Relaxed structures from a DFT study of a regular Hf-O bond near the interface of amorphous HfO2 on amorphous InGaZn4O7

They can include metastable forms and reference structures, such as a clean host or a free molecule. Learned potentials proposed many of the starting structures, and made any amorphous part.

A reaction's end (Ga11H2Hf40In11O157Zn44), relaxed in r2SCAN:
265
Lattice="11 0 0 0 11 0 0 0 26.5684" pbc="T T T"
O 1.258 0.316 0.128
O 4.353 8.641 0.228
O 10.985 7.04 0.504
O 2.997 6.447 0.75
O 6.803 8.962 0.898
O 9.752 9.398 0.884
In 1.475 2.274 0.951
Zn 7.352 7.085 1.097
O 6.231 5.497 1.302
Zn 5.848 1.779 1.414
O 1.31 4.306 1.512
Zn 0.319 10.392 1.519
In 8.053 10.507 1.543
O 5.137 10.963 1.519
Zn 2.954 8.25 1.667
Zn 4.505 5.919 2.034
O 10.842 1.441 2.15
Zn 10.182 7.775 2.155
O 7.787 1.412 2.329
O 1.905 9.659 2.286
Zn 3.357 10.953 2.317
Zn 5.606 9.107 2.53
O 2.665 1.756 2.601
O 5.392 3.244 2.56
O 8.939 4.06 2.717
Zn 6.969 4.305 2.691
Ga 9.302 2.287 2.849
O 8.439 7.182 2.775
O 4.412 7.689 2.983
Zn 1.491 5.09 3.241
O 3.469 5.354 3.645
O 0.152 6.471 3.623
O 7.132 9.931 3.557
Zn 0.991 1.798 3.798
In 3.768 3.159 3.783
O 10.293 9.141 3.898
In 9.069 5.659 4.143
O 4.137 10.478 4.114
Zn 5.911 0.213 4.403
Zn 8.266 8.646 4.433
O 1.741 3.48 4.489
O 9.959 1.83 4.6
O 7.108 4.849 4.624
Ga 3.689 6.953 4.678
Ga 0.461 7.93 4.736
O 2.272 8.245 4.701
Zn 10.18 10.889 4.762
O 5.099 2.019 5.036
O 1.318 0.236 5.135
Ga 2.79 9.964 5.176
Zn 6.417 3.331 5.497
O 8.318 7.164 5.661
O 5.083 7.309 5.822
O 10.09 4.935 5.88
Zn 1.089 4.656 5.96
Zn 6.583 6.102 6.125
O 8.936 10.343 6.138
Zn 9.604 3.046 6.161
O 2.428 6.032 6.302
O 6.078 10.82 6.405
O 0.127 7.906 6.55
Ga 1.224 1.326 6.662
Zn 4.723 1.256 6.772
O 7.809 2.402 6.77
Zn 5.405 8.969 6.752
O 5.381 4.449 6.889
O 3.349 9.477 6.919
Ga 7.753 0.479 6.962
O 0.502 2.971 6.962
In 9.507 6.567 7.326
O 2.898 1.123 7.413
Zn 10.275 9.533 7.385
Zn 3.765 5.276 7.51
Zn 2.038 7.656 7.525
O 0.114 0.299 7.719
O 7.652 5.52 7.964
In 6.617 3.631 8.425
O 6.39 8.344 8.365
O 5.268 1.991 8.51
Ga 2.692 10.448 8.474
Zn 0.676 3.881 8.745
O 10.709 5.557 8.738
O 7.747 0.265 8.774
O 9.446 8.369 8.761
O 1.466 9.085 8.816
O 2.634 4.139 8.9
O 3.522 6.902 8.851
Zn 3.353 2.349 9.194
Ga 0.251 0.929 9.452
Zn 4.66 8.363 9.455
Zn 5.772 0.528 9.639
In 6.746 6.461 9.594
O 4.215 10.25 9.61
O 2.056 0.774 9.832
O 10.675 2.599 9.815
In 7.748 9.337 9.8
O 5.358 4.896 10.02
In 10.982 8.947 10.326
Zn 8.285 1.363 10.428
O 7.382 3.125 10.412
In 3.301 5.519 10.448
O 10.127 10.877 10.401
Ga 10.287 5.929 10.462
O 8.435 6.135 10.87
O 6.063 7.99 10.865
O 4.084 2.107 11.038
O 0.558 7.104 11.08
O 6.93 10.979 11.108
Zn 5.582 3.364 11.358
O 8.956 8.862 11.503
In 3.325 10.998 11.527
Zn 8.413 4.289 11.636
O 10.41 4.565 11.723
Zn 10.757 2.644 11.77
O 1.584 9.794 11.913
O 2.273 4.611 12.06
O 3.715 6.889 12.108
Zn 2.078 7.962 12.184
Zn 9.395 10.635 12.241
O 9.078 1.614 12.294
Zn 2.738 2.689 12.369
Zn 8.284 7.395 12.544
Ga 5.168 7.962 12.567
O 4.702 9.748 12.577
O 1.018 1.833 12.946
Zn 6.361 10.796 12.943
O 5.132 4.03 13.149
Zn 0.555 5.478 13.058
O 6.535 7.041 13.425
O 3.698 0.948 13.453
O 8.161 4.127 13.555
Zn 3.479 5.152 13.586
Zn 1.03 10.88 13.672
O 6.522 1.635 13.766
O 1.374 7.142 13.781
Ga 8.252 2.294 13.853
O 9.536 6.684 13.877
O 10.193 9.991 13.871
Zn 6.46 5.103 13.978
Zn 10.731 8.145 14.328
O 7.142 9.599 14.275
O 2.939 3.228 14.367
O 10.911 4.291 14.618
Zn 4.058 10.278 14.597
Hf 4.785 2.258 14.66
O 4.496 8.237 14.726
Hf 1.121 2.717 14.949
O 2.158 9.742 14.869
O 9.293 1.549 15.173
Hf 9.261 5.279 15.331
O 3.095 5.779 15.402
Hf 2.561 7.736 15.427
Hf 8.719 10.342 15.358
Hf 6.482 7.866 15.531
O 0.958 0.886 15.575
O 7.241 5.918 15.609
O 4.735 0.716 16.009
O 5.084 3.796 16.012
O 8.443 8.369 16.113
O 8.169 3.781 16.21
O 0.627 7.959 16.159
O 7.5 0.483 16.515
O 10.229 10.019 16.602
O 1.809 3.352 16.775
Hf 1.289 10.314 16.847
O 5.338 6.596 17.007
O 5.845 9.126 17.01
Hf 3.366 4.663 17.088
O 9.793 6.052 17.113
Hf 8.694 2.087 17.199
O 2.877 8.825 17.185
Hf 6.567 4.74 17.355
Hf 10.082 8.063 17.463
Hf 5.815 0.091 17.649
O 1.931 0.743 18.046
O 10.207 3.54 18.043
Hf 4.424 7.951 18.192
O 10.134 1.057 18.253
O 7.199 2.885 18.302
O 2.927 6.264 18.257
Hf 0.886 2.346 18.465
O 4.852 4.291 18.479
O 0.293 9.456 18.634
O 7.641 5.856 18.71
O 8.72 8.701 18.909
O 7.466 0.321 18.974
O 4.717 9.903 18.976
Hf 9.519 5.144 19.145
O 5.05 1.524 19.201
O 2.282 3.842 19.192
O 0.262 6.914 19.285
Hf 9.339 10.646 19.526
O 5.597 7.434 19.826
Hf 1.817 5.724 20.044
Hf 4.138 3.271 20.074
Hf 7.16 2.02 20.28
O 8.579 3.692 20.34
Hf 7.613 7.718 20.27
Hf 1.048 8.821 20.346
Hf 4.314 0.011 20.542
O 0.618 2.047 20.462
O 2.76 7.644 20.521
O 2.354 10.371 20.484
O 10.922 4.721 20.676
O 8.947 1.172 20.789
O 8.936 6.436 20.902
O 10.825 10.387 21.041
O 5.851 3.439 21.097
O 3.575 5.104 21.11
O 3.289 1.705 21.186
O 8.284 9.538 21.273
O 6.137 0.535 21.406
Hf 9.985 2.792 21.483
Hf 4.641 7.435 21.647
Hf 1.532 0.736 21.804
O 4.65 9.488 21.91
O 10.884 8.032 22.002
O 6.648 7.994 22.156
O 1.39 6.047 22.25
Hf 10.211 5.95 22.412
O 7.834 2.558 22.654
O 5.612 5.888 22.676
Hf 6.536 10.085 22.724
O 10.818 1.351 22.838
Hf 9.787 9.798 22.783
Hf 6.528 4.084 22.949
O 1.647 9.758 22.903
O 1.843 3.493 23.005
O 10.286 4.015 23.12
Hf 3.116 4.909 23.126
O 3.482 7.229 23.346
O 8.197 5.495 23.396
Hf 1.461 7.796 23.436
O 4.605 3.517 23.637
O 8.271 10.902 23.56
O 2.265 1.072 23.762
O 8.76 8.257 23.768
Hf 7.036 7.083 24.093
O 5.731 0.669 24.186
Hf 0.546 2.733 24.332
O 10.914 6.747 24.371
O 5.997 8.907 24.512
H 10.946 0.701 24.634
Hf 7.75 1.552 24.632
O 10.802 9.55 24.62
Hf 4.019 1.901 24.802
Zn 9.065 4.239 24.877
O 7.107 3.596 24.955
O 2.495 5.633 24.96
Hf 1.85 10.459 24.994
O 9.511 2.232 25.098
O 5.542 6.158 25.286
O 2.167 8.461 25.252
H 0.137 0.788 25.368
Hf 3.853 7.198 25.544
O 10.914 4.251 25.648
Hf 9.851 8.036 25.616
O 3.718 10.982 25.606
O 2.211 2.774 25.659
O 8.18 6.948 25.881
Hf 5.556 10.181 26.089
O 7.272 0.415 26.308
Zn 5.849 4.398 26.257
O 4.994 2.612 26.371
Hf 1.148 5.525 26.505

A reaction's end (Ga11H2Hf40In11O157Zn44), relaxed in r2SCAN:
265
Lattice="11 0 0 0 11 0 0 0 26.5684" pbc="T T T"
O 4.319 8.615 0.189
O 1.372 0.186 0.276
O 10.97 7.005 0.525
O 2.968 6.425 0.751
In 1.498 2.182 0.919
O 6.762 8.936 0.961
O 9.73 9.358 0.982
Zn 7.326 7.079 1.144
O 6.229 5.479 1.301
Zn 5.811 1.782 1.413
O 1.348 4.231 1.483
Zn 0.33 10.317 1.604
In 8.024 10.485 1.6
O 5.163 10.949 1.564
Zn 2.963 8.226 1.676
Zn 4.498 5.878 2.036
O 10.835 1.416 2.15
Zn 10.168 7.733 2.194
Zn 3.347 10.915 2.297
O 7.764 1.405 2.356
O 1.913 9.584 2.408
O 2.674 1.722 2.607
O 5.372 3.249 2.562
Zn 5.589 9.097 2.623
O 8.94 4.039 2.724
Zn 6.97 4.28 2.69
O 8.425 7.152 2.807
Ga 9.3 2.262 2.852
O 4.41 7.644 2.988
Zn 1.477 5.043 3.218
O 3.45 5.323 3.641
O 0.158 6.44 3.624
O 7.143 9.916 3.602
Zn 0.988 1.773 3.779
In 3.754 3.135 3.787
O 10.301 9.115 3.931
O 4.169 10.421 4.103
In 9.059 5.633 4.159
Zn 5.916 0.228 4.4
O 1.723 3.454 4.483
Zn 8.282 8.649 4.495
O 9.958 1.805 4.608
O 7.099 4.829 4.626
Ga 3.686 6.91 4.688
Ga 0.474 7.897 4.744
O 2.283 8.203 4.757
Zn 10.196 10.87 4.779
O 5.09 2.004 5.04
O 1.334 0.22 5.131
Ga 2.799 9.938 5.155
Zn 6.413 3.312 5.5
O 8.314 7.141 5.681
O 5.083 7.288 5.824
O 10.088 4.914 5.885
Zn 1.088 4.637 5.956
Zn 6.581 6.084 6.13
O 8.939 10.31 6.145
Zn 9.609 3.024 6.164
O 2.436 5.998 6.304
O 6.083 10.809 6.405
O 0.131 7.875 6.559
Ga 1.233 1.317 6.652
Zn 5.404 8.958 6.739
Zn 4.728 1.235 6.78
O 7.81 2.384 6.768
O 5.382 4.434 6.893
O 3.361 9.483 6.915
Ga 7.759 0.46 6.959
O 0.508 2.96 6.966
In 9.51 6.55 7.333
O 2.901 1.125 7.415
Zn 10.299 9.514 7.392
Zn 3.766 5.256 7.521
Zn 2.044 7.646 7.516
O 0.109 0.299 7.706
O 7.655 5.502 7.97
In 6.621 3.619 8.425
O 6.393 8.336 8.355
O 5.269 1.983 8.514
Ga 2.696 10.446 8.468
Zn 0.682 3.875 8.745
O 10.716 5.55 8.739
O 7.75 0.258 8.772
O 3.52 6.903 8.848
O 9.45 8.36 8.765
O 1.458 9.089 8.8
O 2.637 4.137 8.911
Zn 3.354 2.346 9.191
Ga 0.251 0.93 9.439
Zn 4.663 8.364 9.441
Zn 5.777 0.519 9.64
In 6.745 6.459 9.586
O 4.214 10.249 9.611
O 2.054 0.774 9.826
O 10.674 2.598 9.814
In 7.753 9.332 9.794
O 5.357 4.899 10.022
In 10.986 8.953 10.326
Zn 8.291 1.363 10.418
O 7.379 3.123 10.411
O 10.127 10.882 10.393
In 3.303 5.525 10.453
Ga 10.293 5.934 10.457
O 8.439 6.14 10.862
O 6.07 7.998 10.854
O 4.079 2.115 11.039
O 0.566 7.108 11.073
O 6.938 10.982 11.108
Zn 5.579 3.369 11.36
In 3.321 0.011 11.525
O 8.962 8.869 11.499
Zn 8.42 4.291 11.618
O 10.415 4.569 11.717
Zn 10.763 2.647 11.768
O 1.582 9.803 11.907
O 2.276 4.627 12.068
O 3.723 6.903 12.105
Zn 2.088 7.974 12.166
Zn 9.388 10.645 12.232
O 9.078 1.626 12.284
Zn 2.738 2.702 12.371
Zn 8.285 7.4 12.529
Ga 5.173 7.981 12.55
O 4.701 9.763 12.568
Zn 6.354 10.819 12.94
O 1.019 1.845 12.958
Zn 0.563 5.49 13.045
O 5.132 4.051 13.149
O 6.538 7.066 13.416
O 3.703 0.966 13.455
O 8.163 4.144 13.539
Zn 3.475 5.164 13.608
Zn 1.023 10.907 13.672
O 6.518 1.658 13.761
Ga 8.248 2.312 13.836
O 1.38 7.159 13.763
O 9.543 6.701 13.858
O 10.193 10.014 13.864
Zn 6.465 5.125 13.958
Zn 10.733 8.167 14.302
O 7.132 9.624 14.277
O 2.944 3.249 14.357
O 10.92 4.309 14.613
Zn 4.063 10.304 14.596
Hf 4.785 2.282 14.667
O 4.499 8.263 14.724
O 2.157 9.78 14.864
Hf 1.133 2.745 14.962
O 9.286 1.56 15.154
Hf 9.264 5.297 15.309
O 3.077 5.806 15.431
Hf 2.561 7.765 15.402
Hf 8.714 10.367 15.353
Hf 6.486 7.887 15.519
O 0.95 0.924 15.605
O 7.242 5.937 15.591
O 4.739 0.736 16.009
O 5.069 3.821 16.018
O 0.626 7.978 16.131
O 8.441 8.384 16.099
O 8.171 3.8 16.188
O 7.507 0.502 16.529
O 10.223 10.035 16.59
O 1.837 3.369 16.781
Hf 1.288 10.327 16.843
O 5.341 6.606 16.993
O 5.857 9.142 17.019
Hf 3.366 4.715 17.133
O 9.789 6.061 17.09
Hf 8.714 2.114 17.173
O 2.882 8.823 17.172
Hf 6.575 4.754 17.334
Hf 10.079 8.067 17.434
Hf 5.809 0.114 17.661
O 10.218 3.555 18.031
O 1.932 0.725 18.084
O 10.134 1.069 18.242
Hf 4.452 7.976 18.171
O 7.207 2.881 18.276
O 2.968 6.313 18.353
Hf 0.893 2.35 18.468
O 4.874 4.319 18.48
O 0.32 9.433 18.582
O 7.642 5.867 18.693
O 8.739 8.694 18.906
O 7.437 0.288 18.99
O 4.669 9.93 18.976
Hf 9.519 5.152 19.139
O 5.081 1.534 19.199
O 2.29 3.883 19.177
O 0.258 6.884 19.257
Hf 9.323 10.657 19.507
O 5.58 7.461 19.844
Hf 4.154 3.29 20.062
Hf 1.79 5.716 20.094
Hf 7.151 2.024 20.251
O 8.57 3.696 20.324
Hf 7.621 7.737 20.276
Hf 1.005 8.811 20.318
O 0.604 2.087 20.453
Hf 4.303 0.015 20.572
O 10.896 4.737 20.692
O 2.652 7.608 20.743
O 2.351 10.309 20.676
O 8.931 1.183 20.767
O 8.906 6.426 20.909
O 3.255 1.734 21.047
O 10.812 10.392 20.969
O 5.862 3.438 21.106
O 3.559 5.055 21.174
O 8.331 9.553 21.281
O 6.12 0.549 21.411
Hf 9.965 2.798 21.494
Hf 4.665 7.414 21.686
Hf 1.534 0.8 21.825
O 10.905 7.964 21.918
O 4.667 9.464 21.924
O 6.689 8.031 22.168
O 1.356 5.908 22.336
Hf 10.165 5.96 22.44
O 7.868 2.575 22.678
O 5.74 5.923 22.662
Hf 6.573 10.102 22.718
O 10.78 1.313 22.812
Hf 9.87 9.867 22.775
Hf 6.54 4.088 22.947
O 1.822 3.221 22.971
O 10.265 4 23.141
Hf 2.972 4.738 23.137
O 1.119 9.783 23.103
Hf 1.522 7.764 23.348
O 8.252 5.529 23.443
O 3.518 7.184 23.383
O 2.714 0.758 23.531
O 8.298 10.922 23.532
O 4.629 3.535 23.631
O 8.873 8.268 23.774
Hf 7.062 7.117 24.09
O 5.783 0.671 24.179
Hf 0.43 2.634 24.404
O 10.975 6.871 24.372
O 6.075 8.94 24.519
Hf 7.754 1.528 24.652
H 0.601 0.859 24.835
Hf 4.09 1.848 24.751
Zn 9.062 4.236 24.895
O 7.172 3.6 24.968
O 2.482 5.537 24.974
O 10.479 9.935 24.995
Hf 1.897 10.55 25.034
O 9.557 2.062 25.185
O 2.113 8.476 25.176
O 5.558 6.191 25.283
H 10.119 10.724 25.428
Hf 3.816 7.153 25.534
O 2.203 2.607 25.569
O 3.779 0.036 25.723
O 10.861 4.24 25.677
Hf 9.834 8.029 25.673
O 8.185 6.99 25.92
Hf 5.568 10.149 26.132
Zn 5.866 4.404 26.241
O 7.311 0.352 26.312
O 5.056 2.613 26.345
Hf 1.135 5.492 26.524

A reaction's end (Ga11H2Hf40In11O157Zn44), relaxed in r2SCAN:
265
Lattice="11 0 0 0 11 0 0 0 26.5684" pbc="T T T"
O 4.38 8.625 0.177
O 10.97 7.067 0.54
O 2.974 6.468 0.675
In 1.486 2.455 0.865
O 6.802 8.969 0.866
O 9.742 9.405 0.927
Zn 7.357 7.096 1.106
Zn 0.185 10.718 1.1
O 6.193 5.534 1.325
Zn 5.934 1.753 1.358
O 1.315 4.426 1.497
Zn 2.866 8.341 1.493
O 5.148 10.947 1.549
O 1.862 9.927 1.592
In 8.007 10.493 1.577
O 10.881 1.526 2.041
Zn 4.45 6.009 1.978
Zn 3.332 0.027 2.217
Zn 10.191 7.859 2.188
O 7.842 1.393 2.357
O 2.644 1.834 2.498
Zn 5.555 9.117 2.478
O 5.446 3.177 2.562
O 8.926 4.09 2.689
Zn 6.948 4.328 2.687
Ga 9.331 2.328 2.801
O 8.433 7.216 2.782
O 4.266 7.782 2.897
Zn 1.495 5.144 3.237
O 3.481 5.395 3.614
O 0.136 6.489 3.649
O 7.059 9.915 3.564
Zn 1.014 1.821 3.739
In 3.778 3.192 3.724
O 10.266 9.149 3.929
In 9.059 5.68 4.129
O 4.012 10.569 4.056
Zn 5.823 0.219 4.367
Zn 8.227 8.655 4.433
O 10 1.861 4.539
O 1.757 3.504 4.459
O 7.101 4.864 4.617
Ga 3.641 7.021 4.619
O 2.21 8.331 4.584
Zn 10.16 10.917 4.733
Ga 0.421 7.938 4.773
O 5.06 2.046 5.031
O 1.286 0.272 5.108
Ga 2.752 10.007 5.191
Zn 6.393 3.346 5.477
O 8.294 7.178 5.67
O 5.067 7.363 5.731
Zn 1.077 4.672 5.926
O 10.075 4.948 5.869
Zn 9.589 3.055 6.121
Zn 6.548 6.127 6.095
O 8.914 10.385 6.12
O 2.405 6.083 6.262
O 6.033 10.834 6.379
Ga 1.201 1.341 6.648
O 0.113 7.923 6.583
O 7.792 2.414 6.739
Zn 5.39 8.977 6.739
Zn 4.693 1.286 6.76
Ga 7.708 0.496 6.943
O 0.486 2.988 6.939
O 5.37 4.493 6.876
O 3.309 9.468 6.905
In 9.485 6.568 7.33
O 2.873 1.117 7.401
Zn 10.22 9.557 7.377
Zn 3.734 5.296 7.479
Zn 2.014 7.664 7.55
O 0.116 0.297 7.716
O 7.645 5.523 7.973
In 6.6 3.649 8.416
O 6.365 8.344 8.351
O 5.248 2.012 8.497
Ga 2.675 10.456 8.475
Zn 0.662 3.887 8.727
O 10.702 5.569 8.739
O 7.714 0.272 8.757
O 3.509 6.901 8.841
O 9.418 8.386 8.759
O 1.469 9.087 8.846
O 2.625 4.148 8.88
Zn 3.337 2.358 9.2
Ga 0.247 0.931 9.45
Zn 4.647 8.363 9.449
Zn 5.758 0.546 9.628
In 6.745 6.463 9.602
O 4.208 10.255 9.599
O 2.053 0.782 9.834
O 10.682 2.604 9.814
In 7.722 9.346 9.802
O 5.356 4.897 10.023
In 10.96 8.947 10.323
Zn 8.277 1.359 10.431
O 7.378 3.125 10.406
In 3.3 5.515 10.443
O 10.113 10.886 10.395
Ga 10.287 5.922 10.469
O 8.435 6.13 10.88
O 6.058 7.998 10.859
O 4.085 2.105 11.035
O 0.545 7.111 11.086
O 6.914 10.988 11.101
Zn 5.582 3.363 11.36
O 8.945 8.87 11.505
In 3.33 10.991 11.528
Zn 8.414 4.278 11.64
O 10.414 4.559 11.728
Zn 10.765 2.637 11.773
O 1.586 9.798 11.922
O 2.284 4.602 12.063
O 3.715 6.893 12.096
Zn 2.072 7.96 12.183
O 9.081 1.609 12.298
Zn 9.409 10.635 12.25
Zn 2.743 2.678 12.384
Zn 8.299 7.393 12.552
Ga 5.17 7.954 12.572
O 4.71 9.743 12.583
Zn 6.375 10.788 12.947
O 1.02 1.828 12.959
Zn 0.558 5.465 13.07
O 5.139 4.022 13.157
O 6.545 7.033 13.422
O 3.708 0.945 13.453
O 8.171 4.116 13.562
Zn 3.481 5.137 13.595
Zn 1.044 10.869 13.685
O 6.536 1.625 13.78
O 1.387 7.128 13.786
Ga 8.266 2.284 13.869
O 9.548 6.673 13.884
O 10.205 9.98 13.879
Zn 6.471 5.093 13.983
Zn 10.743 8.132 14.337
O 7.159 9.595 14.283
O 2.944 3.217 14.383
O 10.924 4.279 14.63
Zn 4.072 10.269 14.601
Hf 4.797 2.246 14.669
O 4.512 8.22 14.726
O 2.178 9.727 14.879
Hf 1.127 2.7 14.971
O 9.313 1.538 15.185
Hf 9.273 5.267 15.344
O 3.109 5.765 15.416
Hf 2.576 7.722 15.433
Hf 8.737 10.335 15.371
Hf 6.498 7.855 15.535
O 0.979 0.863 15.586
O 7.256 5.904 15.613
O 4.752 0.701 16.016
O 5.098 3.777 16.024
O 8.461 8.358 16.119
O 8.187 3.765 16.227
O 0.64 7.954 16.166
O 7.52 0.475 16.534
O 10.242 10.013 16.623
O 1.821 3.322 16.797
Hf 1.304 10.291 16.862
O 5.366 6.584 17.017
O 5.863 9.115 17.014
Hf 3.378 4.637 17.096
O 9.809 6.038 17.125
Hf 8.715 2.074 17.227
O 2.894 8.796 17.195
Hf 6.589 4.725 17.373
Hf 10.09 8.047 17.473
Hf 5.834 0.082 17.661
O 1.934 0.717 18.073
O 10.235 3.526 18.058
Hf 4.453 7.934 18.201
O 10.145 1.046 18.297
O 7.231 2.878 18.334
O 2.949 6.234 18.278
Hf 0.898 2.322 18.508
O 4.869 4.276 18.487
O 7.669 5.817 18.734
O 0.313 9.417 18.652
O 8.735 8.681 18.922
O 7.491 0.309 18.999
O 4.728 9.89 18.974
O 5.075 1.503 19.205
O 2.3 3.811 19.211
Hf 9.548 5.117 19.175
O 0.272 6.871 19.312
Hf 9.354 10.619 19.564
O 5.628 7.428 19.834
Hf 4.169 3.244 20.081
Hf 1.838 5.693 20.056
Hf 7.19 1.997 20.319
Hf 7.645 7.707 20.304
O 8.636 3.644 20.384
Hf 1.06 8.784 20.372
O 0.619 2.009 20.517
O 2.376 10.332 20.531
O 2.767 7.597 20.553
Hf 4.336 10.986 20.552
O 10.942 4.686 20.714
O 8.967 1.126 20.857
O 8.965 6.413 20.926
O 5.879 3.432 21.099
O 10.865 10.359 21.06
O 3.312 1.683 21.183
O 3.566 5.035 21.162
O 8.335 9.526 21.295
O 6.147 0.522 21.426
Hf 10.004 2.746 21.56
Hf 4.665 7.403 21.665
Hf 1.567 0.714 21.833
O 4.678 9.462 21.9
O 10.924 8.019 22.063
O 6.683 8.004 22.169
O 1.394 5.994 22.284
Hf 10.225 5.902 22.439
O 7.809 2.532 22.672
O 5.706 5.901 22.651
Hf 6.55 10.06 22.738
Hf 9.835 9.873 22.834
O 10.832 1.169 22.954
O 1.742 3.334 22.988
Hf 6.521 4.087 22.963
O 1.696 9.74 22.974
Hf 2.974 4.758 23.13
O 10.295 3.965 23.174
O 3.526 7.269 23.347
O 8.249 5.499 23.425
Hf 1.496 7.749 23.477
O 4.601 3.506 23.62
O 8.25 10.902 23.59
O 2.342 1.036 23.772
O 8.785 8.295 23.813
Hf 7.079 7.084 24.1
O 5.697 0.607 24.218
O 10.93 6.704 24.446
Hf 0.537 2.524 24.472
O 5.997 8.893 24.518
Hf 7.715 1.551 24.651
O 10.832 9.574 24.671
Hf 4.034 1.919 24.841
Zn 9.115 4.216 24.877
O 2.456 5.691 24.878
O 9.504 2.211 25.046
O 7.131 3.6 24.96
Hf 1.835 10.454 24.971
O 5.579 6.135 25.268
O 2.167 8.443 25.284
Hf 3.894 7.189 25.483
O 2.364 2.922 25.608
Hf 9.854 8.043 25.637
O 10.966 4.131 25.731
O 3.639 0.046 25.764
H 9.648 0.517 25.932
O 8.196 6.941 25.904
H 9.33 10.849 25.98
O 0.8 0.86 26.05
Hf 5.518 10.199 26.076
Zn 5.876 4.414 26.272
O 7.135 0.524 26.392
O 5.05 2.637 26.374
Hf 1.12 5.593 26.438
